Relaxed surfaces of OClLi3 (Pm-3m)

Miller indices refer to the conventional cell with roughly a = 3.9 Å. A slab's termination, or an adsorbate's site, needn't be the most stable one. Unless it was free, the lattice is the bulk crystal's, which may come from another functional.

A (100) slab (4 Cl, 12 Li and 4 O atoms), relaxed in r2SCAN+rVV10 with the first 10 atoms held:
20
Lattice="3.8615 0 0 0 3.8615 0 0 0 27.5752" pbc="T T F"
O 0 0 10.891
Li 1.931 0 10.891
Li 0 1.931 10.891
Li 0 0 12.822
Cl 1.931 1.931 12.822
O 0 0 14.753
Li 1.931 0 14.753
Li 0 1.931 14.753
Li 0 0 16.684
Cl 1.931 1.931 16.684
O 0 0 7.077
Li 1.931 0 7.056
Li 0 1.931 7.056
Li 0 0 8.98
Cl 1.931 1.931 8.964
O 0 0 18.592
Li 1.931 0 18.606
Li 0 1.931 18.606
Li 0 0 20.435
Cl 1.931 1.931 20.581

A (110) slab (6 Cl, 18 Li and 6 O atoms), relaxed in r2SCAN+rVV10:
30
Lattice="3.8615 0 0 0 5.461 0 0 0 30.4429" pbc="T T F"
Li 0 4.273 7.635
Cl 1.931 0.086 8.055
Li 1.931 2.579 8.447
O 0 2.804 8.609
Li 0 1.154 9.516
Li 0 3.841 10.128
O 0 0.008 11.1
Li 1.931 0.033 11.16
Cl 1.931 2.742 11.273
Li 0 1.501 12.377
Li 0 4.237 12.659
Cl 1.931 0.027 13.83
Li 1.931 2.74 13.854
O 0 2.75 13.892
Li 0 1.273 15.105
Li 0 4.003 15.338
O 0 0.02 16.551
Li 1.931 0.01 16.589
Cl 1.931 2.757 16.613
Li 0 1.506 17.784
Li 0 4.232 18.066
Cl 1.931 0.011 19.17
O 0 2.739 19.343
Li 1.931 2.763 19.283
Li 0 1.111 20.315
Li 0 3.884 20.927
O 0 0.074 21.833
Li 1.931 5.31 21.996
Cl 1.931 2.816 22.387
Li 0 1.543 22.808

A (210) slab (12 Cl, 36 Li and 12 O atoms), relaxed in r2SCAN+rVV10:
60
Lattice="7.723 0 0 0 8.6345 0 0 0 24.4214" pbc="T T F"
Cl 1.914 7.62 7.179
Li 7.683 3.357 7.385
Li 2.12 1.539 7.612
Cl 5.935 4.948 7.706
Li 5.688 1.684 7.76
O 7.615 1.73 8.025
Li 3.657 6.006 8.039
Li 0.228 6.17 8.042
O 3.913 1.578 8.087
Cl 1.844 4.385 8.563
Li 0.136 0.021 8.659
Li 3.764 8.58 8.766
Li 3.795 2.71 9.46
Li 5.808 6.854 9.635
O 3.9 6.883 9.667
Li 1.929 7.021 9.733
O 7.696 6.958 9.671
Li 7.711 2.362 9.763
Li 0.066 5.201 10.5
Cl 1.879 0.806 10.608
Li 3.815 5.256 10.629
Cl 5.822 0.807 10.728
O 3.872 3.491 11.211
Li 1.923 3.399 11.289
O 7.693 3.474 11.289
Li 5.781 3.399 11.396
Li 3.953 7.806 11.377
Li 7.651 7.885 11.352
Li 3.849 1.708 12.065
Cl 1.922 6.042 12.173
Cl 5.783 6.046 12.248
Li 7.71 1.746 12.357
Li 1.919 0.055 13.025
Li 0.091 4.282 13.045
Li 5.784 0.054 13.132
Li 3.789 4.203 13.07
O 3.831 8.615 13.133
O 0.011 8.598 13.21
Cl 1.961 2.647 13.694
Cl 5.74 2.648 13.813
Li 7.676 6.832 13.793
Li 3.927 6.887 13.922
Li 3.849 1.091 14.659
Li 5.79 5.067 14.689
O 3.835 5.13 14.751
O 0.038 5.205 14.754
Li 1.947 5.234 14.786
Li 7.657 0.744 14.962
Li 7.625 3.508 15.655
Li 3.997 3.433 15.762
Cl 5.705 7.703 15.858
O 0.051 1.876 16.335
O 3.753 1.724 16.396
Li 4.09 5.918 16.38
Li 7.519 6.083 16.383
Li 1.827 1.77 16.661
Cl 2.073 7.14 16.715
Li 5.981 1.915 16.809
Li 3.822 0.097 17.036
Cl 5.775 4.468 17.242

A (310) slab (9 Cl, 27 Li and 9 O atoms), relaxed in r2SCAN+rVV10 with the first 17 atoms held:
45
Lattice="3.8615 0 0 0 12.2111 0 0 0 25.05" pbc="T T F"
Li 0 1.832 10.693
Li 0 7.937 10.693
Cl 1.931 0 11.304
O 0 6.106 11.304
Li 1.931 6.106 11.304
Li 0 4.274 11.914
Li 0 10.379 11.914
O 0 2.442 12.525
Li 1.931 2.442 12.525
Cl 1.931 8.548 12.525
Li 0 0.611 13.136
Li 0 6.716 13.136
Cl 1.931 4.884 13.746
O 0 10.99 13.746
Li 1.931 10.99 13.746
Li 0 3.053 14.357
Li 0 9.158 14.357
Li 0 0.185 7.309
Li 1.931 4.973 7.438
Cl 1.931 11.004 7.431
O 0 4.725 7.753
Li 0 3.091 8.409
Li 0 9.096 8.396
O 0 1.161 8.833
Cl 1.931 7.535 8.84
Li 1.931 1.229 8.996
Li 0 5.616 9.335
Li 0 11.61 9.641
Li 1.931 9.706 10.112
O 0 9.813 10.112
Cl 1.931 3.47 10.181
Cl 1.931 1.113 14.86
O 0 7.376 14.944
Li 1.931 7.18 14.982
Li 0 11.89 15.443
Li 0 5.431 15.705
O 0 3.61 16.133
Li 1.931 3.902 16.348
Li 0 7.632 16.764
Li 0 1.986 16.864
Cl 1.931 9.701 16.917
Li 1.931 0.17 17.247
O 0 0.187 17.282
Cl 1.931 6.218 17.3
Li 0 10.722 17.815

A (100) slab (6 Cl, 18 Li and 6 O atoms), relaxed in r2SCAN+rVV10 with the first 10 atoms held:
30
Lattice="3.8615 0 0 0 3.8615 0 0 0 35.2981" pbc="T T F"
O 0 0 14.753
Li 1.931 0 14.753
Li 0 1.931 14.753
Li 0 0 16.684
Cl 1.931 1.931 16.684
O 0 0 18.614
Li 1.931 0 18.614
Li 0 1.931 18.614
Li 0 0 20.545
Cl 1.931 1.931 20.545
O 0 0 7.12
Li 1.931 0 7.098
Li 0 1.931 7.098
Li 0 0 9.022
Cl 1.931 1.931 9.005
O 0 0 10.933
Li 1.931 0 10.93
Li 0 1.931 10.93
Li 0 0 12.843
Cl 1.931 1.931 12.842
O 0 0 22.455
Li 1.931 0 22.455
Li 0 1.931 22.455
Li 0 0 24.365
Cl 1.931 1.931 24.368
O 0 0 26.274
Li 1.931 0 26.29
Li 0 1.931 26.29
Li 0 0 28.119
Cl 1.931 1.931 28.264
